Relaxed structures: P42/mnm FeF2(001) on Fm-3m PbTe(100)

1 cell of FeF2(001) on 1 of PbTe(100), with [010] along [011]; the film is strained by −0.4% and −0.4% in the plane and +0.4% along its normal. The learned potential PET-MAD placed the film on the substrate, for up to three pairs of terminations. DFT then relaxed up to 6 Å on each side of the interface, with the rest of the substrate held and the rest of the film rigid, and the same atoms of each slab alone.

The interface (28 F, 14 Fe, 7 Pb and 7 Te atoms), relaxed in r2SCAN+rVV10:
56
Lattice="4.6017 0 0 0 4.6017 0 0 0 57.6" pbc="T T F"
Te 2.296 2.303 7.174
Pb 4.596 0.011 7.324
Pb 2.304 2.302 10.296
Te 0 4.597 10.396
Pb 0 0 13.689
Te 2.301 2.301 13.689
Te 0 0 16.943
Pb 2.301 2.301 16.943
Pb 0 0 20.197
Te 2.301 2.301 20.197
Pb 2.328 2.306 23.339
Te 0.01 4.588 23.47
Te 2.284 2.245 26.49
Pb 0.053 0.013 26.781
F 3.949 1.175 29.144
Fe 2.527 2.486 29.14
F 1.199 3.892 29.145
Fe 0.256 0.216 30.75
F 1.662 1.599 30.801
F 3.455 3.434 30.766
F 3.967 1.143 32.438
Fe 2.57 2.528 32.449
F 1.159 3.9 32.438
Fe 0.268 0.226 34.112
F 1.688 1.603 34.111
F 3.449 3.451 34.111
F 3.944 1.107 35.783
Fe 2.567 2.527 35.783
F 1.192 3.949 35.785
Fe 0.268 0.226 37.457
F 1.688 1.603 37.456
F 3.449 3.451 37.456
F 3.944 1.107 39.129
Fe 2.567 2.527 39.129
F 1.192 3.949 39.13
Fe 0.268 0.226 40.803
F 1.688 1.603 40.802
F 3.449 3.451 40.802
F 3.944 1.107 42.474
Fe 2.567 2.527 42.474
F 1.192 3.949 42.475
Fe 0.268 0.226 44.148
F 1.688 1.603 44.147
F 3.449 3.451 44.147
F 3.944 1.107 45.819
Fe 2.567 2.527 45.819
F 1.192 3.949 45.821
Fe 0.266 0.226 47.355
F 1.654 1.641 47.425
F 3.484 3.411 47.425
F 3.926 1.146 48.921
F 1.21 3.907 48.922
Fe 2.567 2.526 49.117
Fe 0.269 0.226 50.403
F 1.562 1.538 50.622
F 3.575 3.519 50.618

The strained slab of P42/mnm FeF2(001) alone (28 F and 14 Fe atoms), relaxed in r2SCAN+rVV10:
42
Lattice="4.6017 0 0 0 4.6017 0 0 0 34.56" pbc="T T F"
F 3.883 1.218 6.444
F 1.254 3.825 6.444
Fe 2.569 2.522 6.596
Fe 0.268 0.221 8.035
F 1.649 1.582 8.17
F 3.488 3.46 8.171
F 3.971 1.143 9.755
Fe 2.568 2.521 9.799
F 1.165 3.899 9.755
Fe 0.268 0.221 11.427
F 1.688 1.598 11.425
F 3.449 3.446 11.426
F 3.944 1.102 13.098
Fe 2.567 2.522 13.098
F 1.192 3.944 13.099
Fe 0.268 0.221 14.772
F 1.688 1.598 14.771
F 3.449 3.446 14.771
F 3.944 1.102 16.443
Fe 2.567 2.522 16.443
F 1.192 3.944 16.444
Fe 0.268 0.221 18.117
F 1.688 1.598 18.116
F 3.449 3.446 18.116
F 3.944 1.102 19.788
Fe 2.567 2.522 19.788
F 1.192 3.944 19.79
Fe 0.268 0.221 21.462
F 1.688 1.598 21.461
F 3.449 3.446 21.462
F 3.944 1.102 23.134
Fe 2.567 2.522 23.134
F 1.192 3.944 23.135
Fe 0.266 0.221 24.669
F 1.654 1.635 24.74
F 3.483 3.406 24.74
F 3.926 1.141 26.235
F 1.21 3.902 26.237
Fe 2.567 2.521 26.431
Fe 0.269 0.221 27.718
F 1.561 1.533 27.936
F 3.575 3.514 27.933
